Relaxed structures from a DFT study of Bi at the coincidence interface of Cu(111) with O-terminated α-quartz SiO2(0001)

They can include metastable forms and reference structures, such as a clean host or a free molecule. Learned potentials proposed many of the starting structures, and made any amorphous part.

A periodic cell (BiCu86O36Si15), relaxed in r2SCAN with the first 21 atoms held:
138
Lattice="7.585 4.3792 0 -7.585 4.3792 0 0.9284 1.6236 25.1475" pbc="T T T"
Si -5.202 5.273 21.644
Si -0.145 5.273 21.644
Si 4.911 5.273 21.644
O -0.626 3.957 22.442
O 4.431 3.957 22.442
O 1.903 8.336 22.442
O -5.014 6.44 22.781
O 0.042 6.44 22.781
O 5.099 6.44 22.781
Cu -2.304 3.803 23.806
Cu 2.752 3.803 23.806
Cu 0.224 8.182 23.806
Cu 0.218 3.717 24.172
Cu -6.228 5.935 24.248
Cu -3.625 5.899 24.156
Cu -1.172 5.935 24.248
Cu 1.432 5.899 24.156
Cu 3.885 5.936 24.248
Cu 6.489 5.899 24.156
Cu -2.31 8.096 24.172
Cu 2.747 8.097 24.172
Cu -2.049 1.377 1.001
Cu 0.505 1.398 1.02
Cu -3.322 3.536 0.977
Cu 1.735 3.537 0.976
Cu -4.579 5.756 1.001
Cu -2.023 5.776 1.018
Cu 0.479 5.757 1.004
Cu 3.032 5.775 1.018
Cu -0.794 7.915 0.976
Cu -5.832 3.55 1.068
Cu -0.775 3.552 1.067
Cu 4.284 3.55 1.063
Cu -2.054 2.81 3.072
Cu 0.492 2.818 3.096
Cu 3.003 2.812 3.066
Cu -5.836 5.007 3.077
Cu -3.311 4.995 3.058
Cu -0.779 5.01 3.077
Cu 1.747 4.999 3.062
Cu 4.279 5.007 3.068
Cu 6.807 4.999 3.061
Cu -2.036 7.192 3.091
Cu 0.471 7.194 3.075
Cu 3.018 7.191 3.094
Cu -0.782 2.065 5.126
Cu 1.753 2.068 5.14
Cu -2.051 4.248 5.122
Cu -4.577 4.251 5.141
Cu 0.479 4.265 5.148
Cu 3.009 4.253 5.115
Cu 5.541 4.257 5.13
Cu -3.315 6.435 5.115
Cu 1.73 6.445 5.123
Cu 4.277 6.438 5.138
Cu 0.481 8.635 5.134
Cu -0.782 6.443 5.151
Cu 0.49 1.324 7.178
Cu -3.31 3.492 7.203
Cu -0.788 3.506 7.189
Cu 1.747 3.518 7.202
Cu 4.269 3.493 7.151
Cu -4.573 5.685 7.204
Cu -2.055 5.673 7.168
Cu 0.468 5.709 7.242
Cu 2.986 5.697 7.151
Cu 5.551 5.699 7.191
Cu -0.775 7.891 7.209
Cu 1.732 7.881 7.196
Cu 4.233 4.946 9.138
Cu 0.467 2.765 9.227
Cu 3.018 2.752 9.244
Cu -5.874 4.932 9.239
Cu -2.064 7.099 9.173
Cu 2.981 7.117 9.219
Cu -2.027 2.75 9.297
Cu -3.305 4.923 9.276
Cu -0.825 4.927 9.259
Cu 1.738 4.981 9.286
Cu 6.835 4.973 9.269
Cu 0.485 7.166 9.356
Cu 5.469 4.19 11.056
Cu 1.724 1.97 11.188
Cu -4.652 4.185 11.188
Cu 0.446 4.228 11.222
Cu 4.242 6.32 11.172
Cu -0.839 6.359 11.23
Cu 2.953 4.167 11.296
Cu -3.346 6.339 11.33
Cu -0.774 2.004 11.415
Cu -2.087 4.144 11.435
Cu 1.72 6.381 11.485
Cu 0.399 8.528 11.552
Cu 3.653 7.474 13.246
Cu 1.294 3.184 13.29
O -0.227 2.186 13.399
O -3.154 6.255 13.421
O -2.288 3.857 13.502
Bi 5.117 3.884 13.529
O 2.05 6.622 13.529
O -0.111 8.374 13.589
O 2.784 4.106 13.798
Si -2.558 5.137 14.436
Si 7.617 5.352 14.448
Si 2.444 5.48 14.595
O -6.112 5.614 15.139
O -1.215 5.729 15.131
O 3.85 5.908 15.328
O -3.632 4.832 15.616
O 6.456 5.362 15.622
O 1.31 5.17 15.682
Si -5.04 5.244 16.296
Si -0.151 5.402 16.313
Si 5.022 5.463 16.377
O -0.58 4.028 17.035
O 4.591 4.03 16.995
O 1.998 8.332 17.08
O -4.851 6.539 17.242
O -0.063 6.647 17.332
O 5.108 6.587 17.506
Si 3.576 3.292 18.038
Si 0.941 7.662 18.104
Si -1.523 3.334 18.152
O 2.566 4.384 18.669
O -2.503 4.454 18.749
O 0.012 8.828 18.716
O -0.583 2.621 19.249
O 1.813 6.872 19.203
O -3.137 6.975 19.202
Si 2.373 5.495 19.847
Si -2.663 5.59 19.887
Si 7.449 5.574 19.874
O 3.804 5.75 20.548
O -6.278 5.777 20.549
O -1.224 5.815 20.566
O 1.274 4.978 20.908
O -3.763 5.06 20.931
O 6.34 5.052 20.915

A periodic cell (BiCu87O36Si15), relaxed in r2SCAN with the first 21 atoms held:
139
Lattice="7.585 4.3792 0 -7.585 4.3792 0 0.9284 1.6236 25.1475" pbc="T T T"
Si -5.202 5.273 21.644
Si -0.145 5.273 21.644
Si 4.911 5.273 21.644
O -0.626 3.957 22.442
O 4.431 3.957 22.442
O 1.903 8.336 22.442
O -5.014 6.44 22.781
O 0.042 6.44 22.781
O 5.099 6.44 22.781
Cu -2.304 3.803 23.806
Cu 2.752 3.803 23.806
Cu 0.224 8.182 23.806
Cu 0.218 3.717 24.172
Cu -6.228 5.935 24.248
Cu -3.625 5.899 24.156
Cu -1.172 5.935 24.248
Cu 1.432 5.899 24.156
Cu 3.885 5.936 24.248
Cu 6.489 5.899 24.156
Cu -2.31 8.096 24.172
Cu 2.747 8.097 24.172
Cu -2.044 1.42 0.984
Cu 0.519 1.442 0.994
Cu -3.317 3.581 0.973
Cu 1.74 3.582 0.975
Cu -4.574 5.801 0.984
Cu -2.01 5.817 0.995
Cu 0.485 5.8 0.985
Cu 3.045 5.82 0.997
Cu -0.788 7.96 0.977
Cu -5.823 3.591 1.054
Cu -0.767 3.593 1.051
Cu 4.292 3.592 1.052
Cu -2.046 2.891 3.041
Cu 3.014 2.894 3.044
Cu -5.826 5.088 3.042
Cu -3.3 5.08 3.028
Cu -0.765 5.087 3.042
Cu 1.764 5.082 3.035
Cu 4.293 5.085 3.041
Cu 6.821 5.08 3.031
Cu -4.552 2.893 3.07
Cu 0.503 2.897 3.062
Cu -2.023 7.267 3.066
Cu 0.488 7.269 3.051
Cu -0.774 2.179 5.074
Cu 1.762 2.185 5.092
Cu -4.57 4.377 5.092
Cu -2.039 4.371 5.073
Cu 0.5 4.38 5.091
Cu 3.035 4.372 5.088
Cu 5.564 4.363 5.088
Cu -3.303 6.557 5.083
Cu -0.758 6.551 5.108
Cu 1.764 6.555 5.096
Cu 4.294 6.552 5.099
Cu 0.498 8.743 5.09
Cu 0.493 1.46 7.102
Cu -3.312 3.655 7.115
Cu -0.771 3.664 7.099
Cu 1.78 3.678 7.127
Cu 4.308 3.651 7.132
Cu -2.034 5.841 7.118
Cu 5.565 5.824 7.129
Cu -4.575 5.855 7.145
Cu 3.037 5.841 7.151
Cu 0.52 5.85 7.174
Cu -0.746 8.014 7.159
Cu 1.758 8.023 7.151
Cu -2.039 2.936 9.099
Cu 0.504 2.955 9.086
Cu -3.314 5.142 9.145
Cu -0.765 5.13 9.149
Cu 3.05 2.979 9.177
Cu -5.869 5.11 9.167
Cu 4.293 5.119 9.189
Cu 6.845 5.106 9.175
Cu -2.017 7.29 9.182
Cu 3.015 7.316 9.198
Cu 1.788 5.158 9.262
Cu 0.525 7.322 9.304
Cu -0.756 2.221 11.087
Cu 1.75 2.232 11.065
Cu -2.087 4.402 11.13
Cu 5.553 4.396 11.146
Cu -4.578 4.456 11.148
Cu 4.347 6.594 11.145
Cu 0.488 4.393 11.166
Cu -0.766 6.516 11.223
Cu -3.276 6.596 11.245
Cu 3.05 4.431 11.328
Cu 1.793 6.64 11.408
Cu 0.458 8.808 11.412
Cu -0.888 3.643 12.978
Cu -3.777 3.378 13.221
Cu -1.483 7.674 13.3
O 2.821 4.493 13.45
O 2.102 6.972 13.412
O -0.057 8.839 13.397
Bi 2.304 2.435 13.554
O -2.919 6.583 13.703
O 0.101 2.585 14.24
O -2.31 4.009 14.225
Si 2.298 5.712 14.4
Si 7.367 5.45 14.676
Si -2.646 5.444 14.841
O 0.944 5.245 15.157
O 5.883 5.187 15.248
O 3.406 6.053 15.536
O -4.035 5.226 15.637
O -1.486 6.019 15.792
O 0.907 9.493 15.807
Si 4.708 5.491 16.31
Si -0.098 5.434 16.38
Si -5.299 5.283 16.627
O 4.348 4.076 17.005
O -0.4 4.017 17.09
O 2.38 2.314 17.402
O 0.436 6.547 17.391
O 5.197 6.607 17.351
O 2.341 8.408 17.619
Si -1.464 3.317 18.099
Si 3.417 3.342 18.109
Si 1.092 7.667 18.329
O -2.44 4.452 18.697
O -0.016 8.772 18.731
O 2.492 4.483 18.77
O -0.622 2.565 19.245
O -3.208 6.94 19.153
O 1.73 6.941 19.602
Si -2.664 5.571 19.847
Si 7.436 5.538 19.88
Si 2.354 5.516 20.003
O -6.285 5.759 20.544
O -1.214 5.801 20.537
O 3.834 5.775 20.562
O 6.346 5.021 20.94
O -3.763 5.055 20.908
O 1.318 4.89 21.055

A periodic cell (Cu87O36Si15), relaxed in r2SCAN with the first 21 atoms held:
138
Lattice="7.585 4.3792 0 -7.585 4.3792 0 0.9284 1.6236 25.1475" pbc="T T T"
Si -5.202 5.273 21.644
Si -0.145 5.273 21.644
Si 4.911 5.273 21.644
O -0.626 3.957 22.442
O 4.431 3.957 22.442
O 1.903 8.336 22.442
O -5.014 6.44 22.781
O 0.042 6.44 22.781
O 5.099 6.44 22.781
Cu -2.304 3.803 23.806
Cu 2.752 3.803 23.806
Cu 0.224 8.182 23.806
Cu 0.218 3.717 24.172
Cu -6.228 5.935 24.248
Cu -3.625 5.899 24.156
Cu -1.172 5.935 24.248
Cu 1.432 5.899 24.156
Cu 3.885 5.936 24.248
Cu 6.489 5.899 24.156
Cu -2.31 8.096 24.172
Cu 2.747 8.097 24.172
Cu -2.023 1.408 1.016
Cu 0.531 1.428 1.021
Cu -3.3 3.571 0.995
Cu 1.757 3.571 0.998
Cu -4.554 5.789 1.016
Cu -1.995 5.808 1.018
Cu 0.505 5.788 1.016
Cu 3.061 5.808 1.02
Cu -0.771 7.951 0.998
Cu -5.808 3.583 1.079
Cu -0.751 3.584 1.075
Cu 4.304 3.582 1.078
Cu -2.007 2.871 3.092
Cu 0.537 2.872 3.115
Cu 3.048 2.87 3.104
Cu -5.792 5.067 3.099
Cu -3.262 5.059 3.082
Cu -0.731 5.066 3.092
Cu 1.798 5.061 3.086
Cu 4.325 5.064 3.093
Cu 6.853 5.057 3.089
Cu -1.993 7.249 3.115
Cu 0.521 7.251 3.102
Cu 3.066 7.252 3.114
Cu -0.719 2.145 5.16
Cu 1.811 2.148 5.181
Cu -4.51 4.343 5.168
Cu -1.977 4.338 5.151
Cu 0.553 4.345 5.166
Cu 3.079 4.337 5.164
Cu 5.603 4.332 5.169
Cu -3.25 6.521 5.17
Cu -0.713 6.526 5.174
Cu 1.814 6.532 5.165
Cu 4.35 6.526 5.162
Cu 0.546 8.717 5.171
Cu 0.562 1.422 7.239
Cu -3.221 3.616 7.219
Cu -0.689 3.612 7.216
Cu 1.837 3.618 7.247
Cu 4.352 3.601 7.243
Cu -1.957 5.796 7.222
Cu 0.58 5.818 7.241
Cu 3.108 5.807 7.213
Cu 5.624 5.785 7.234
Cu 1.826 8.007 7.247
Cu -4.507 5.806 7.262
Cu -0.697 7.991 7.255
Cu -1.925 2.867 9.258
Cu 0.595 2.883 9.301
Cu -3.214 5.096 9.277
Cu -0.652 5.071 9.266
Cu 1.887 5.106 9.296
Cu 4.36 5.054 9.299
Cu 6.923 5.088 9.335
Cu -1.946 7.239 9.298
Cu 3.108 7.274 9.264
Cu 3.114 2.89 9.377
Cu -5.776 5.084 9.363
Cu 0.59 7.291 9.366
Cu -1.952 4.335 11.236
Cu -4.45 4.369 11.272
Cu 0.686 4.37 11.26
Cu 5.652 4.351 11.253
Cu -0.651 6.433 11.336
Cu 4.412 6.539 11.253
Cu 1.865 2.14 11.395
Cu -0.663 2.197 11.411
Cu 3.175 4.354 11.444
Cu -3.179 6.521 11.447
Cu 1.891 6.586 11.387
Cu 0.567 8.717 11.541
O 2.249 4.066 13.154
Cu -0.615 4.331 13.222
O -0.318 2.382 13.325
O -2.965 6.717 13.429
O 2.092 6.672 13.359
Cu -1.362 7.59 13.367
Cu 3.671 7.571 13.407
O 0.143 8.604 13.55
O -2.461 4.132 13.973
Si 2.082 5.276 14.198
Si 7.267 5.558 14.376
Si -2.917 5.567 14.566
O 0.588 5.126 14.917
O 5.783 5.214 14.999
O -4.395 5.371 15.157
O 3.191 5.463 15.385
O 0.652 1.472 15.639
O -1.797 5.985 15.677
Si 4.629 5.325 16.132
Si -0.387 5.383 16.216
Si -5.515 5.479 16.302
O -0.643 3.968 16.935
O 4.54 3.973 17.012
O 1.979 8.427 17.039
O 4.968 6.578 17.105
O 0.244 6.459 17.214
O 2.5 2.253 17.328
Si -1.618 3.161 17.954
Si 1.039 7.586 18.047
Si 3.541 3.24 18.059
O -2.523 4.237 18.75
O 2.615 4.339 18.781
O -0.001 8.583 18.766
O -0.679 2.338 18.978
O -3.123 6.798 19.091
O 1.965 6.873 19.146
Si -2.664 5.437 19.83
Si 7.434 5.433 19.813
Si 2.412 5.507 19.87
O -6.31 5.73 20.527
O -1.233 5.716 20.526
O 3.83 5.793 20.57
O -3.774 5.021 20.922
O 1.292 5.037 20.929
O 6.337 5.022 20.92

A periodic cell (BiCu86O36Si15), relaxed in r2SCAN with the first 21 atoms held:
138
Lattice="7.585 4.3792 0 -7.585 4.3792 0 0.9284 1.6236 25.1475" pbc="T T T"
Si -5.202 5.273 21.644
Si -0.145 5.273 21.644
Si 4.911 5.273 21.644
O -0.626 3.957 22.442
O 4.431 3.957 22.442
O 1.903 8.336 22.442
O -5.014 6.44 22.781
O 0.042 6.44 22.781
O 5.099 6.44 22.781
Cu -2.304 3.803 23.806
Cu 2.752 3.803 23.806
Cu 0.224 8.182 23.806
Cu 0.218 3.717 24.172
Cu -6.228 5.935 24.248
Cu -3.625 5.899 24.156
Cu -1.172 5.935 24.248
Cu 1.432 5.899 24.156
Cu 3.885 5.936 24.248
Cu 6.489 5.899 24.156
Cu -2.31 8.096 24.172
Cu 2.747 8.097 24.172
Cu -2.073 1.42 0.995
Cu 0.485 1.438 1.015
Cu -3.342 3.581 0.984
Cu 1.717 3.581 0.986
Cu -4.602 5.8 0.995
Cu -2.041 5.813 1.017
Cu 0.456 5.8 0.995
Cu 3.016 5.816 1.016
Cu -0.812 7.96 0.983
Cu -5.85 3.591 1.069
Cu -0.792 3.59 1.067
Cu 4.265 3.59 1.067
Cu -2.099 2.891 3.066
Cu 0.453 2.893 3.094
Cu 2.964 2.891 3.075
Cu -5.879 5.089 3.067
Cu -3.352 5.079 3.058
Cu -0.816 5.081 3.072
Cu 1.708 5.08 3.061
Cu 4.238 5.083 3.071
Cu 6.762 5.077 3.054
Cu -2.076 7.267 3.097
Cu 0.431 7.269 3.074
Cu 2.978 7.271 3.094
Cu -0.853 2.178 5.11
Cu 1.687 2.183 5.143
Cu -4.651 4.378 5.125
Cu -2.112 4.367 5.117
Cu 0.426 4.372 5.143
Cu 2.948 4.369 5.129
Cu 5.476 4.367 5.134
Cu -0.839 6.546 5.147
Cu -3.378 6.551 5.13
Cu 1.674 6.558 5.129
Cu 4.211 6.556 5.134
Cu 0.411 8.75 5.118
Cu 0.392 1.467 7.162
Cu 4.193 3.643 7.183
Cu -3.415 3.67 7.164
Cu -0.868 3.655 7.164
Cu 1.686 3.663 7.218
Cu -2.133 5.828 7.185
Cu 0.409 5.835 7.237
Cu 2.92 5.846 7.177
Cu 5.455 5.841 7.183
Cu -4.664 5.854 7.22
Cu -0.858 8.011 7.191
Cu 1.639 8.037 7.178
Cu 0.373 2.946 9.193
Cu -2.187 2.961 9.192
Cu -5.99 5.131 9.228
Cu -0.907 5.103 9.249
Cu 4.151 5.116 9.207
Cu 6.698 5.102 9.22
Cu -2.162 7.279 9.221
Cu 2.865 7.334 9.189
Cu 2.937 2.952 9.33
Cu 1.676 5.149 9.331
Cu -3.425 5.153 9.278
Cu 0.397 7.306 9.317
Cu 1.633 2.196 11.235
Cu 5.324 4.319 11.177
Cu -4.757 4.419 11.189
Cu -0.928 6.568 11.227
Cu 3.996 6.57 11.151
Cu 0.357 4.454 11.259
Cu 2.85 4.386 11.421
Cu -2.265 4.494 11.355
Cu 0.363 8.715 11.397
Cu -3.472 6.597 11.541
Cu 1.586 6.597 11.539
Bi -1.019 2.224 11.758
Cu -1.532 7.723 13.347
Cu 3.486 7.752 13.301
O -2.47 4.176 13.405
O 2.758 4.272 13.407
O -0.006 8.711 13.42
Cu 1.216 3.317 13.477
O -3.009 6.696 13.612
O 1.994 6.769 13.63
O -0.315 2.5 14.064
Si -2.524 5.403 14.46
Si 2.54 5.485 14.459
Si 7.606 5.404 14.633
O -1.052 5.702 15.086
O -6.074 5.478 15.238
O 3.976 5.801 15.159
O 1.458 5.031 15.59
O -3.533 5.029 15.68
O 6.473 4.973 15.709
Si 0.011 5.34 16.257
Si 5.022 5.354 16.32
Si -4.971 5.24 16.385
O -0.485 4.025 17.042
O 4.479 4.021 17.035
O 0.137 6.607 17.246
O 2.193 8.291 17.186
O 5.166 6.591 17.334
O -4.945 6.528 17.351
Si -1.495 3.304 18.081
Si 3.523 3.273 18.099
Si 1.035 7.638 18.109
O -2.482 4.406 18.723
O 0.054 8.781 18.693
O 2.523 4.356 18.75
O -0.603 2.554 19.196
O -3.133 6.94 19.209
O 1.806 6.862 19.285
Si 7.451 5.53 19.848
Si -2.658 5.541 19.865
Si 2.37 5.485 19.901
O -1.215 5.779 20.544
O -6.289 5.764 20.552
O 3.816 5.759 20.554
O -3.765 5.036 20.922
O 6.336 5.029 20.9
O 1.301 4.964 20.982

A periodic cell (BiCu86O36Si15), relaxed in r2SCAN with the first 21 atoms held:
138
Lattice="7.585 4.3792 0 -7.585 4.3792 0 0.9284 1.6236 25.1475" pbc="T T T"
Si -5.202 5.273 21.644
Si -0.145 5.273 21.644
Si 4.911 5.273 21.644
O -0.626 3.957 22.442
O 4.431 3.957 22.442
O 1.903 8.336 22.442
O -5.014 6.44 22.781
O 0.042 6.44 22.781
O 5.099 6.44 22.781
Cu -2.304 3.803 23.806
Cu 2.752 3.803 23.806
Cu 0.224 8.182 23.806
Cu 0.218 3.717 24.172
Cu -6.228 5.935 24.248
Cu -3.625 5.899 24.156
Cu -1.172 5.935 24.248
Cu 1.432 5.899 24.156
Cu 3.885 5.936 24.248
Cu 6.489 5.899 24.156
Cu -2.31 8.096 24.172
Cu 2.747 8.097 24.172
Cu -2.025 1.393 1.006
Cu 0.531 1.415 1.011
Cu -3.302 3.554 0.983
Cu 1.756 3.552 0.983
Cu -4.55 5.772 1.004
Cu -1.995 5.793 1.011
Cu 0.505 5.77 1.005
Cu 3.061 5.794 1.012
Cu -0.771 7.933 0.982
Cu -5.807 3.566 1.065
Cu -0.752 3.567 1.066
Cu 4.306 3.569 1.065
Cu -2.01 2.844 3.075
Cu 0.536 2.843 3.093
Cu 3.05 2.843 3.075
Cu -5.787 5.038 3.066
Cu -3.258 5.029 3.062
Cu -0.733 5.037 3.075
Cu 1.796 5.026 3.062
Cu 4.323 5.037 3.075
Cu 6.852 5.031 3.058
Cu -1.988 7.225 3.089
Cu 0.521 7.22 3.071
Cu 3.066 7.222 3.094
Cu -0.727 2.108 5.127
Cu 1.816 2.106 5.135
Cu -4.508 4.302 5.128
Cu -1.98 4.298 5.133
Cu 0.548 4.297 5.139
Cu 3.076 4.297 5.131
Cu 5.607 4.306 5.136
Cu -3.239 6.491 5.121
Cu -0.709 6.488 5.141
Cu 1.806 6.481 5.125
Cu 4.342 6.487 5.147
Cu 0.547 8.677 5.117
Cu 0.563 1.369 7.164
Cu -3.221 3.569 7.202
Cu -0.702 3.553 7.194
Cu 1.841 3.552 7.201
Cu 4.366 3.565 7.186
Cu -1.946 5.749 7.181
Cu 0.57 5.734 7.212
Cu 3.089 5.741 7.185
Cu -4.465 5.762 7.178
Cu 5.618 5.757 7.223
Cu -0.689 7.944 7.197
Cu 1.829 7.934 7.163
Cu 0.569 2.799 9.22
Cu -5.716 5.021 9.166
Cu -1.938 7.202 9.226
Cu 3.092 7.191 9.206
Cu -1.947 2.847 9.301
Cu 3.152 2.843 9.281
Cu -3.168 5.043 9.261
Cu -0.703 4.985 9.265
Cu 1.866 4.987 9.284
Cu 4.344 5 9.256
Cu 6.912 5.031 9.262
Cu 0.6 7.184 9.25
Cu 1.891 2.121 11.183
Cu -4.383 4.273 11.16
Cu 0.556 4.259 11.218
Cu 5.58 4.281 11.23
Cu -0.711 6.39 11.249
Cu 4.368 6.423 11.212
Cu 1.899 6.348 11.349
Cu -0.735 2.136 11.388
Cu -3.192 6.469 11.365
Cu 3.104 4.242 11.54
Cu -1.954 4.259 11.517
Bi 0.641 8.619 11.812
Cu 1.185 3.142 13.341
Cu 3.706 7.487 13.312
O -0.349 2.169 13.406
O -3.129 6.594 13.353
O 2.068 6.694 13.414
Cu -1.605 7.576 13.489
O -2.381 4.097 13.596
O 2.65 4.179 13.619
O -0.108 8.393 14.143
Si -2.91 5.392 14.417
Si 2.144 5.467 14.467
Si 7.194 5.52 14.657
O -4.328 5.09 15.149
O 0.688 5.149 15.111
O 5.72 5.554 15.29
O -1.816 5.853 15.53
O 0.786 1.563 15.693
O 3.159 5.847 15.673
Si -0.445 5.356 16.245
Si -5.422 5.354 16.314
Si 4.558 5.482 16.39
O -0.718 3.923 16.942
O 4.469 3.996 17.011
O 1.887 8.311 17.009
O -0.002 6.469 17.32
O -4.898 6.451 17.36
O 4.891 6.568 17.523
Si -1.616 3.24 18.107
Si 3.532 3.23 18.089
Si 0.924 7.563 18.069
O 2.524 4.312 18.736
O -0.025 8.679 18.746
O -2.493 4.403 18.781
O -0.622 2.483 19.128
O 1.861 6.838 19.159
O -3.12 6.944 19.217
Si 7.441 5.488 19.843
Si 2.378 5.476 19.857
Si -2.656 5.555 19.894
O -6.285 5.735 20.524
O 3.814 5.744 20.543
O -1.216 5.804 20.564
O 1.288 4.997 20.94
O 6.346 5.039 20.934
O -3.754 5.05 20.955

A periodic cell (BiCu86O36Si15), relaxed in r2SCAN with the first 21 atoms held:
138
Lattice="7.585 4.3792 0 -7.585 4.3792 0 0.9284 1.6236 25.1475" pbc="T T T"
Si -5.202 5.273 21.644
Si -0.145 5.273 21.644
Si 4.911 5.273 21.644
O -0.626 3.957 22.442
O 4.431 3.957 22.442
O 1.903 8.336 22.442
O -5.014 6.44 22.781
O 0.042 6.44 22.781
O 5.099 6.44 22.781
Cu -2.304 3.803 23.806
Cu 2.752 3.803 23.806
Cu 0.224 8.182 23.806
Cu 0.218 3.717 24.172
Cu -6.228 5.935 24.248
Cu -3.625 5.899 24.156
Cu -1.172 5.935 24.248
Cu 1.432 5.899 24.156
Cu 3.885 5.936 24.248
Cu 6.489 5.899 24.156
Cu -2.31 8.096 24.172
Cu 2.747 8.097 24.172
Cu -2.035 1.393 1.007
Cu 0.52 1.415 1.016
Cu -3.311 3.554 0.984
Cu 1.747 3.556 0.986
Cu -4.565 5.773 1.006
Cu -2.008 5.793 1.017
Cu 0.493 5.775 1.005
Cu 3.047 5.794 1.019
Cu -0.783 7.935 0.984
Cu -5.818 3.569 1.072
Cu -0.762 3.568 1.07
Cu 4.295 3.567 1.069
Cu -2.031 2.843 3.077
Cu 0.518 2.847 3.101
Cu 3.026 2.844 3.081
Cu -5.811 5.042 3.081
Cu -3.285 5.029 3.063
Cu -0.754 5.04 3.08
Cu 1.771 5.034 3.068
Cu 4.302 5.039 3.076
Cu 6.833 5.031 3.068
Cu -2.011 7.225 3.1
Cu 0.496 7.224 3.079
Cu 3.043 7.226 3.1
Cu -0.752 2.111 5.13
Cu -4.542 4.305 5.149
Cu -2.017 4.296 5.13
Cu 3.04 4.306 5.129
Cu 5.573 4.308 5.139
Cu -3.283 6.482 5.128
Cu 1.772 6.493 5.135
Cu 0.519 8.679 5.141
Cu 1.785 2.112 5.157
Cu 0.516 4.307 5.152
Cu -0.745 6.489 5.154
Cu 4.309 6.491 5.151
Cu 0.526 1.377 7.187
Cu -3.265 3.568 7.224
Cu -0.742 3.56 7.193
Cu 1.803 3.573 7.216
Cu 4.312 3.555 7.166
Cu -2.008 5.736 7.178
Cu -4.528 5.753 7.231
Cu 0.53 5.762 7.229
Cu 3.049 5.757 7.188
Cu 5.587 5.76 7.213
Cu -0.732 7.948 7.207
Cu 1.792 7.938 7.213
Cu 0.536 2.832 9.224
Cu -5.818 5.006 9.246
Cu -0.761 5.009 9.234
Cu 4.309 4.979 9.204
Cu -2.009 7.173 9.183
Cu -1.976 2.848 9.31
Cu 3.083 2.836 9.307
Cu -3.255 5.037 9.319
Cu 1.816 5.046 9.297
Cu 6.876 5.046 9.282
Cu 0.545 7.228 9.319
Cu 3.055 7.196 9.273
Cu 5.626 4.143 11.142
Cu 1.794 2.05 11.222
Cu -4.605 4.329 11.238
Cu 0.481 4.322 11.188
Cu -0.761 6.434 11.213
Cu -0.592 2.154 11.42
Cu 2.927 4.165 11.446
Cu 0.502 8.673 11.441
Cu -1.986 4.36 11.462
Cu -3.284 6.474 11.469
Cu 1.659 6.491 11.507
Bi 4.383 6.34 11.63
Cu 1.03 3.268 13.303
Cu -1.379 7.636 13.322
O 0.13 8.639 13.435
O -0.553 2.397 13.546
O -2.654 4.218 13.456
O 2.602 4.158 13.476
O -2.971 6.781 13.511
O 1.84 6.668 13.613
Cu 3.226 7.877 13.56
Si -2.68 5.492 14.444
Si 7.428 5.49 14.444
Si 2.342 5.401 14.478
O -1.264 5.744 15.2
O 3.728 5.804 15.233
O 1.196 1.466 15.273
O 6.252 5.065 15.478
O -3.845 5.193 15.539
O 1.244 4.964 15.587
Si -0.164 5.292 16.3
Si 4.869 5.318 16.274
Si -5.249 5.374 16.318
O 4.421 3.919 16.945
O -0.649 3.928 16.997
O 1.915 8.33 16.954
O -5.08 6.511 17.44
O 0.025 6.501 17.351
O 5.064 6.473 17.38
Si -1.594 3.211 18.094
Si 3.49 3.237 18.086
Si 0.964 7.612 18.059
O -2.547 4.333 18.747
O 2.561 4.372 18.745
O 0.011 8.732 18.721
O -0.644 2.504 19.186
O -3.132 6.896 19.16
O 1.907 6.904 19.158
Si -2.668 5.51 19.857
Si 2.393 5.531 19.862
Si 7.441 5.5 19.858
O -6.293 5.752 20.545
O -1.227 5.751 20.536
O 3.827 5.783 20.552
O -3.767 5.04 20.933
O 1.292 5.041 20.929
O 6.342 5.008 20.927
